Relaxed structures from a DFT study of AlMe3 adsorbed on fluorinated wurtzite ZnO(10-10), with 11.9 F per nm²

They can include metastable forms and reference structures, such as a clean host or a free molecule. Learned potentials proposed many of the starting structures, and made any amorphous part.

A slab (AlC3F32H9O48Zn64), relaxed in r2SCAN+rVV10 with the first 72 atoms held:
157
Lattice="12.9027 0 0 0 10.3924 0 0 0 34" pbc="T T F"
F 0.228 5.084 5
F 6.679 5.086 5.002
F 0.231 10.291 5
F 6.679 10.28 5.001
F 3.348 4.795 5.56
F 9.8 4.792 5.567
F 3.35 9.99 5.565
F 9.803 9.985 5.575
Zn 5.143 0.086 6.165
Zn 11.598 0.092 6.163
Zn 5.142 5.278 6.165
Zn 11.596 5.282 6.166
Zn 1.609 5.006 6.352
Zn 8.059 5.004 6.354
Zn 1.609 10.204 6.354
Zn 8.057 10.197 6.355
O 4.894 1.881 6.752
O 11.345 1.885 6.753
O 4.891 7.072 6.755
O 11.343 7.074 6.755
F 1.657 1.815 6.924
F 8.106 1.809 6.923
F 1.655 7.01 6.924
F 8.105 7.008 6.924
Zn 6.365 2.623 7.646
Zn 12.816 2.628 7.646
O 0.067 4.546 7.565
O 6.515 4.541 7.564
Zn 6.362 7.818 7.645
Zn 12.815 7.821 7.645
O 0.065 9.74 7.562
O 6.511 9.736 7.564
Zn 3.394 2.386 7.68
Zn 9.843 2.387 7.68
Zn 3.392 7.582 7.68
Zn 9.842 7.583 7.68
F 2.96 4.326 7.984
F 9.396 4.321 7.989
F 2.952 9.521 7.987
F 9.393 9.515 7.994
Zn 0.012 5.168 9.414
Zn 6.463 5.165 9.413
Zn 0.011 10.362 9.412
Zn 6.462 10.361 9.413
O 0.015 1.943 9.505
O 6.466 1.941 9.506
O 0.015 7.141 9.506
O 6.466 7.138 9.506
O 3.229 1.921 9.574
O 9.68 1.92 9.573
O 3.228 7.118 9.574
O 9.68 7.115 9.574
Zn 3.212 5.186 9.766
Zn 9.664 5.185 9.766
Zn 3.213 10.382 9.767
Zn 9.664 10.382 9.767
Zn 1.595 2.583 10.441
Zn 4.875 2.57 10.447
Zn 8.046 2.583 10.441
Zn 11.327 2.569 10.447
Zn 1.595 7.781 10.441
Zn 4.876 7.765 10.447
Zn 8.047 7.78 10.441
Zn 11.326 7.766 10.447
O 1.552 4.545 10.519
O 4.884 4.542 10.481
O 8.002 4.544 10.52
O 11.336 4.541 10.481
O 1.551 9.742 10.519
O 4.884 9.737 10.481
O 8.002 9.741 10.52
O 11.336 9.738 10.481
O 1.615 1.95 12.287
O 4.916 1.954 12.322
O 8.024 1.972 12.321
Zn 4.892 5.177 12.343
Zn 11.338 5.17 12.348
O 1.544 7.143 12.305
O 11.327 7.14 12.342
O 4.886 7.152 12.341
O 8.005 7.155 12.312
Zn 4.897 10.377 12.346
Zn 8.005 0.008 12.372
O 11.346 1.956 12.353
Zn 1.551 5.183 12.379
Zn 8.023 5.19 12.38
Zn 1.549 10.384 12.386
Zn 11.355 10.366 12.351
Zn 3.205 7.803 13.034
Zn 9.665 7.829 13.048
Zn 3.248 2.593 13.072
Zn 9.678 2.566 13.125
O 3.221 4.539 13.209
O 9.684 4.52 13.246
O 3.229 9.74 13.213
O 9.672 9.766 13.214
O 12.886 4.526 13.349
O 6.452 4.56 13.332
O 12.898 9.722 13.327
O 6.452 9.752 13.341
Zn 0.053 2.551 13.378
Zn 6.467 2.587 13.404
Zn 0.009 7.766 13.422
Zn 6.463 7.781 13.413
F 2.983 6.978 14.831
F 9.413 6.99 14.836
F 3.405 1.8 14.894
F 9.396 1.77 14.95
O 0.441 1.818 15.089
Zn 3.377 5.039 15.09
Zn 9.813 5.017 15.104
Zn 3.388 10.158 15.104
Zn 9.832 10.217 15.12
Zn 6.348 0.044 15.198
Zn 12.788 0.034 15.225
O 6.489 1.968 15.249
Zn 12.803 5.172 15.195
Zn 6.302 5.255 15.18
O 0.081 7.102 15.249
O 6.487 7.169 15.265
F 1.655 4.457 15.9
F 8.066 4.523 15.895
F 1.679 9.573 15.898
F 8.102 9.619 15.897
O 11.318 9.586 15.999
O 4.835 4.495 16.063
O 4.873 9.706 16.098
O 11.268 4.781 16.221
Zn 1.657 2.425 16.342
Zn 7.915 2.516 16.487
Zn 1.582 7.602 16.482
Zn 8.036 7.618 16.46
Zn 5.005 2.663 16.571
Zn 11.539 7.778 16.566
Zn 5.116 7.906 16.664
F 3.325 7.403 17.274
F 9.757 7.351 17.291
F 3.225 2.295 17.373
F 9.522 2.675 17.475
F 6.488 2.496 17.816
F 0.228 2.685 17.815
Zn 11.072 3.834 17.805
F 0.151 7.694 17.803
F 6.66 7.699 17.828
H 2.453 4.691 18.748
H 1.041 5.752 18.694
C 1.52 4.948 19.262
Al 0.378 3.387 19.449
H 10.358 4.812 19.699
C 11.161 4.065 19.784
H 1.808 5.385 20.223
H 10.743 3.218 20.326
H 11.846 4.61 20.45
H 12.679 1.171 20.595
H 1.505 1.477 20.683
C 0.523 1.955 20.748
H 0.415 2.308 21.777

A slab (AlC3F32H9O48Zn64), relaxed in r2SCAN+rVV10 with the first 72 atoms held:
157
Lattice="12.9027 0 0 0 10.3924 0 0 0 34" pbc="T T F"
F 0.228 5.084 5
F 6.679 5.086 5.002
F 0.231 10.291 5
F 6.679 10.28 5.001
F 3.348 4.795 5.56
F 9.8 4.792 5.567
F 3.35 9.99 5.565
F 9.803 9.985 5.575
Zn 5.143 0.086 6.165
Zn 11.598 0.092 6.163
Zn 5.142 5.278 6.165
Zn 11.596 5.282 6.166
Zn 1.609 5.006 6.352
Zn 8.059 5.004 6.354
Zn 1.609 10.204 6.354
Zn 8.057 10.197 6.355
O 4.894 1.881 6.752
O 11.345 1.885 6.753
O 4.891 7.072 6.755
O 11.343 7.074 6.755
F 1.657 1.815 6.924
F 8.106 1.809 6.923
F 1.655 7.01 6.924
F 8.105 7.008 6.924
Zn 6.365 2.623 7.646
Zn 12.816 2.628 7.646
O 0.067 4.546 7.565
O 6.515 4.541 7.564
Zn 6.362 7.818 7.645
Zn 12.815 7.821 7.645
O 0.065 9.74 7.562
O 6.511 9.736 7.564
Zn 3.394 2.386 7.68
Zn 9.843 2.387 7.68
Zn 3.392 7.582 7.68
Zn 9.842 7.583 7.68
F 2.96 4.326 7.984
F 9.396 4.321 7.989
F 2.952 9.521 7.987
F 9.393 9.515 7.994
Zn 0.012 5.168 9.414
Zn 6.463 5.165 9.413
Zn 0.011 10.362 9.412
Zn 6.462 10.361 9.413
O 0.015 1.943 9.505
O 6.466 1.941 9.506
O 0.015 7.141 9.506
O 6.466 7.138 9.506
O 3.229 1.921 9.574
O 9.68 1.92 9.573
O 3.228 7.118 9.574
O 9.68 7.115 9.574
Zn 3.212 5.186 9.766
Zn 9.664 5.185 9.766
Zn 3.213 10.382 9.767
Zn 9.664 10.382 9.767
Zn 1.595 2.583 10.441
Zn 4.875 2.57 10.447
Zn 8.046 2.583 10.441
Zn 11.327 2.569 10.447
Zn 1.595 7.781 10.441
Zn 4.876 7.765 10.447
Zn 8.047 7.78 10.441
Zn 11.326 7.766 10.447
O 1.552 4.545 10.519
O 4.884 4.542 10.481
O 8.002 4.544 10.52
O 11.336 4.541 10.481
O 1.551 9.742 10.519
O 4.884 9.737 10.481
O 8.002 9.741 10.52
O 11.336 9.738 10.481
O 1.599 1.957 12.294
O 4.911 1.951 12.32
O 8.025 1.984 12.326
Zn 4.896 5.194 12.333
O 1.563 7.136 12.299
O 8.009 7.145 12.309
O 11.338 7.127 12.34
O 4.898 7.163 12.333
Zn 4.893 10.371 12.349
Zn 8.005 0.018 12.372
O 11.337 1.964 12.358
Zn 1.538 5.177 12.38
Zn 8.03 5.179 12.385
Zn 11.34 5.154 12.35
Zn 1.552 10.39 12.383
Zn 11.348 10.376 12.351
Zn 3.244 2.608 13.047
Zn 3.214 7.8 13.044
Zn 9.672 7.832 13.022
Zn 9.675 2.551 13.159
O 3.223 4.551 13.192
O 3.222 9.74 13.214
O 9.67 9.763 13.203
O 9.693 4.514 13.281
O 6.447 4.567 13.328
O 12.896 9.749 13.327
O 6.454 9.759 13.342
Zn 0.045 2.506 13.42
Zn 6.457 2.595 13.399
O 12.88 4.49 13.356
Zn 0.023 7.797 13.39
Zn 6.471 7.788 13.411
F 9.386 7.072 14.833
F 3.317 1.814 14.865
F 3.155 7.004 14.855
F 9.395 1.683 14.958
Zn 3.404 5.036 15.069
Zn 9.806 5.114 15.102
Zn 9.834 10.11 15.134
Zn 3.359 10.18 15.103
Zn 6.341 0.054 15.198
O 0.35 1.79 15.164
O 6.491 1.981 15.243
Zn 12.85 5.209 15.158
Zn 6.28 5.279 15.17
O 0.205 7.118 15.18
O 6.453 7.192 15.266
Zn 12.746 10.368 15.267
F 1.675 4.441 15.836
F 8.059 4.579 15.842
F 8.078 9.628 15.924
O 11.315 9.383 15.952
F 1.668 9.605 15.953
O 4.842 4.49 16.071
O 4.851 9.739 16.092
Zn 1.656 2.425 16.33
O 11.273 5.234 16.264
Zn 7.958 2.561 16.425
Zn 11.48 7.54 16.534
Zn 1.559 7.617 16.498
Zn 7.956 7.633 16.505
Zn 5.039 2.668 16.595
Zn 5.043 7.924 16.636
F 3.246 2.265 17.341
F 9.617 2.949 17.282
F 9.637 7.319 17.342
F 3.271 7.444 17.325
F 6.573 2.523 17.795
F 0.323 3.092 17.78
Zn 11.059 4.19 17.805
F 0.102 7.454 17.789
F 6.552 7.711 17.843
H 11.033 0.949 18.358
H 12.459 0.109 18.95
C 11.757 0.92 19.178
Al 12.692 2.61 19.402
C 11.191 4.269 19.782
H 10.219 4.784 19.798
H 11.212 0.607 20.073
H 11.911 4.973 20.2
H 11 3.464 20.506
H 2.014 2.379 20.595
H 1.529 4.067 20.588
C 1.154 3.047 20.705
H 0.804 2.944 21.736

A slab (AlC3F32H9O48Zn64), relaxed in r2SCAN+rVV10 with the first 72 atoms held:
157
Lattice="12.9027 0 0 0 10.3924 0 0 0 34" pbc="T T F"
F 0.228 5.084 5
F 6.679 5.086 5.002
F 0.231 10.291 5
F 6.679 10.28 5.001
F 3.348 4.795 5.56
F 9.8 4.792 5.567
F 3.35 9.99 5.565
F 9.803 9.985 5.575
Zn 5.143 0.086 6.165
Zn 11.598 0.092 6.163
Zn 5.142 5.278 6.165
Zn 11.596 5.282 6.166
Zn 1.609 5.006 6.352
Zn 8.059 5.004 6.354
Zn 1.609 10.204 6.354
Zn 8.057 10.197 6.355
O 4.894 1.881 6.752
O 11.345 1.885 6.753
O 4.891 7.072 6.755
O 11.343 7.074 6.755
F 1.657 1.815 6.924
F 8.106 1.809 6.923
F 1.655 7.01 6.924
F 8.105 7.008 6.924
Zn 6.365 2.623 7.646
Zn 12.816 2.628 7.646
O 0.067 4.546 7.565
O 6.515 4.541 7.564
Zn 6.362 7.818 7.645
Zn 12.815 7.821 7.645
O 0.065 9.74 7.562
O 6.511 9.736 7.564
Zn 3.394 2.386 7.68
Zn 9.843 2.387 7.68
Zn 3.392 7.582 7.68
Zn 9.842 7.583 7.68
F 2.96 4.326 7.984
F 9.396 4.321 7.989
F 2.952 9.521 7.987
F 9.393 9.515 7.994
Zn 0.012 5.168 9.414
Zn 6.463 5.165 9.413
Zn 0.011 10.362 9.412
Zn 6.462 10.361 9.413
O 0.015 1.943 9.505
O 6.466 1.941 9.506
O 0.015 7.141 9.506
O 6.466 7.138 9.506
O 3.229 1.921 9.574
O 9.68 1.92 9.573
O 3.228 7.118 9.574
O 9.68 7.115 9.574
Zn 3.212 5.186 9.766
Zn 9.664 5.185 9.766
Zn 3.213 10.382 9.767
Zn 9.664 10.382 9.767
Zn 1.595 2.583 10.441
Zn 4.875 2.57 10.447
Zn 8.046 2.583 10.441
Zn 11.327 2.569 10.447
Zn 1.595 7.781 10.441
Zn 4.876 7.765 10.447
Zn 8.047 7.78 10.441
Zn 11.326 7.766 10.447
O 1.552 4.545 10.519
O 4.884 4.542 10.481
O 8.002 4.544 10.52
O 11.336 4.541 10.481
O 1.551 9.742 10.519
O 4.884 9.737 10.481
O 8.002 9.741 10.52
O 11.336 9.738 10.481
O 4.899 1.94 12.299
O 1.609 1.957 12.287
O 8.039 1.968 12.327
Zn 4.883 5.181 12.34
Zn 11.347 5.171 12.345
O 1.552 7.145 12.305
O 8.012 7.148 12.313
O 11.326 7.144 12.341
O 4.883 7.153 12.343
Zn 11.352 10.377 12.349
Zn 1.549 0.001 12.38
Zn 8.003 0 12.375
O 11.351 1.966 12.37
Zn 1.557 5.184 12.381
Zn 8.034 5.183 12.383
Zn 4.883 10.365 12.35
Zn 3.207 7.811 13.05
Zn 3.241 2.588 13.082
Zn 9.682 2.568 13.141
Zn 9.664 7.825 13.057
O 3.222 4.536 13.215
O 3.215 9.746 13.222
O 9.675 9.768 13.227
Zn 6.444 2.592 13.35
O 9.7 4.521 13.255
O 6.449 4.563 13.32
O 6.449 9.715 13.314
O 12.895 9.748 13.332
Zn 0.069 2.551 13.409
O 12.89 4.527 13.353
Zn 6.465 7.749 13.423
Zn 0.013 7.794 13.396
F 3.02 6.97 14.839
F 9.396 6.991 14.849
F 3.498 1.809 14.876
F 9.41 1.783 15.021
O 0.529 1.832 15.111
Zn 3.4 5.014 15.099
Zn 9.834 5.037 15.111
Zn 3.323 10.211 15.12
Zn 9.849 10.178 15.131
Zn 12.818 0.068 15.234
O 6.42 1.907 15.158
Zn 6.318 5.241 15.181
Zn 12.806 5.211 15.176
O 0.083 7.139 15.216
Zn 6.296 10.375 15.163
O 6.494 7.154 15.294
F 8.086 4.384 15.764
F 1.659 4.561 15.925
F 1.661 9.539 15.932
F 8.091 9.657 15.882
O 11.354 9.625 16.027
O 4.864 4.465 16.065
O 4.819 9.682 16.071
O 11.278 4.872 16.249
Zn 7.86 2.428 16.323
Zn 1.483 2.561 16.55
Zn 4.949 2.6 16.502
Zn 1.589 7.556 16.463
Zn 8.005 7.66 16.514
Zn 11.572 7.8 16.56
Zn 5.071 7.897 16.659
F 3.185 2.288 17.34
F 3.31 7.342 17.298
F 9.763 7.517 17.283
F 9.325 2.648 17.643
F 6.496 2.393 17.73
F 0.149 3.057 17.845
F 0.157 7.484 17.8
F 6.612 7.872 17.839
Zn 11.377 4.038 17.901
H 8.603 5.709 18.076
H 7.026 4.908 18.287
C 7.992 5.108 18.759
Al 8.944 3.466 19.203
H 7.793 5.748 19.623
C 11.002 4.132 19.85
H 11.822 4.863 19.915
H 7.59 1.671 20.358
H 11.336 3.248 20.391
H 10.236 4.649 20.443
H 9.305 1.332 20.57
C 8.561 2.134 20.553
H 8.519 2.557 21.56

A slab (AlC3F32H9O48Zn64), relaxed in r2SCAN+rVV10 with the first 72 atoms held:
157
Lattice="12.9027 0 0 0 10.3924 0 0 0 34" pbc="T T F"
F 0.228 5.084 5
F 6.679 5.086 5.002
F 0.231 10.291 5
F 6.679 10.28 5.001
F 3.348 4.795 5.56
F 9.8 4.792 5.567
F 3.35 9.99 5.565
F 9.803 9.985 5.575
Zn 5.143 0.086 6.165
Zn 11.598 0.092 6.163
Zn 5.142 5.278 6.165
Zn 11.596 5.282 6.166
Zn 1.609 5.006 6.352
Zn 8.059 5.004 6.354
Zn 1.609 10.204 6.354
Zn 8.057 10.197 6.355
O 4.894 1.881 6.752
O 11.345 1.885 6.753
O 4.891 7.072 6.755
O 11.343 7.074 6.755
F 1.657 1.815 6.924
F 8.106 1.809 6.923
F 1.655 7.01 6.924
F 8.105 7.008 6.924
Zn 6.365 2.623 7.646
Zn 12.816 2.628 7.646
O 0.067 4.546 7.565
O 6.515 4.541 7.564
Zn 6.362 7.818 7.645
Zn 12.815 7.821 7.645
O 0.065 9.74 7.562
O 6.511 9.736 7.564
Zn 3.394 2.386 7.68
Zn 9.843 2.387 7.68
Zn 3.392 7.582 7.68
Zn 9.842 7.583 7.68
F 2.96 4.326 7.984
F 9.396 4.321 7.989
F 2.952 9.521 7.987
F 9.393 9.515 7.994
Zn 0.012 5.168 9.414
Zn 6.463 5.165 9.413
Zn 0.011 10.362 9.412
Zn 6.462 10.361 9.413
O 0.015 1.943 9.505
O 6.466 1.941 9.506
O 0.015 7.141 9.506
O 6.466 7.138 9.506
O 3.229 1.921 9.574
O 9.68 1.92 9.573
O 3.228 7.118 9.574
O 9.68 7.115 9.574
Zn 3.212 5.186 9.766
Zn 9.664 5.185 9.766
Zn 3.213 10.382 9.767
Zn 9.664 10.382 9.767
Zn 1.595 2.583 10.441
Zn 4.875 2.57 10.447
Zn 8.046 2.583 10.441
Zn 11.327 2.569 10.447
Zn 1.595 7.781 10.441
Zn 4.876 7.765 10.447
Zn 8.047 7.78 10.441
Zn 11.326 7.766 10.447
O 1.552 4.545 10.519
O 4.884 4.542 10.481
O 8.002 4.544 10.52
O 11.336 4.541 10.481
O 1.551 9.742 10.519
O 4.884 9.737 10.481
O 8.002 9.741 10.52
O 11.336 9.738 10.481
O 4.878 1.947 12.344
O 1.554 1.959 12.312
O 7.988 1.964 12.311
O 11.333 1.966 12.341
Zn 11.345 5.178 12.349
O 11.365 7.146 12.311
O 1.585 7.163 12.323
O 8.038 7.153 12.302
Zn 4.884 10.362 12.349
Zn 11.355 10.387 12.331
Zn 7.991 0 12.374
Zn 1.56 5.2 12.37
Zn 4.912 5.175 12.35
Zn 8.004 5.193 12.382
O 4.912 7.154 12.372
Zn 1.572 10.385 12.378
Zn 9.653 2.627 13.031
Zn 9.693 7.806 13.033
Zn 3.213 2.618 13.056
Zn 3.238 7.758 13.135
O 3.229 4.559 13.212
O 9.678 4.559 13.223
O 3.226 9.711 13.225
O 9.679 9.75 13.165
O 0.005 4.545 13.327
O 6.453 4.54 13.349
O 6.435 9.731 13.339
O 0 9.753 13.327
Zn 0.011 2.577 13.413
Zn 6.452 2.573 13.433
Zn 0.015 7.782 13.382
Zn 6.51 7.761 13.445
F 2.964 1.741 14.835
F 9.416 1.791 14.821
F 9.818 7.017 14.84
F 2.972 6.982 14.986
Zn 9.858 10.247 15.036
Zn 3.38 5.024 15.103
Zn 9.828 5.007 15.123
Zn 3.346 10.162 15.106
Zn 12.744 0.042 15.181
Zn 12.797 5.211 15.184
Zn 6.374 5.269 15.221
O 0.013 7.137 15.214
O 6.858 7.09 15.22
Zn 6.307 10.353 15.204
O 6.489 1.89 15.264
O 0.039 1.954 15.261
F 8.126 9.699 15.798
F 1.659 4.404 15.878
F 8.123 4.36 15.891
F 1.594 9.697 15.895
O 4.88 4.451 16.007
O 11.273 9.653 16.041
O 11.319 4.482 16.073
O 4.813 9.653 16.101
Zn 1.597 2.403 16.45
Zn 8.127 7.723 16.429
Zn 8.044 2.376 16.453
Zn 1.361 7.697 16.488
Zn 11.411 7.809 16.529
Zn 5.121 2.656 16.595
Zn 11.571 2.696 16.662
F 3.339 2.18 17.267
F 9.782 2.169 17.266
F 9.73 7.217 17.308
H 5.002 6.247 17.464
F 2.838 7.834 17.62
Zn 4.662 8.473 17.554
F 0.223 2.498 17.816
F 6.646 2.483 17.812
F 12.841 7.63 17.815
F 7.582 8.628 18.15
H 6.432 6.176 18.4
C 5.454 6.676 18.368
H 4.23 10.268 18.714
H 5.8 0.366 19.229
H 4.853 6.27 19.188
Al 6.34 8.319 19.334
C 5.095 9.921 19.298
H 4.713 9.883 20.324
H 7.716 6.976 21.003
C 6.997 7.796 21.073
H 7.506 8.624 21.574
H 6.193 7.468 21.736
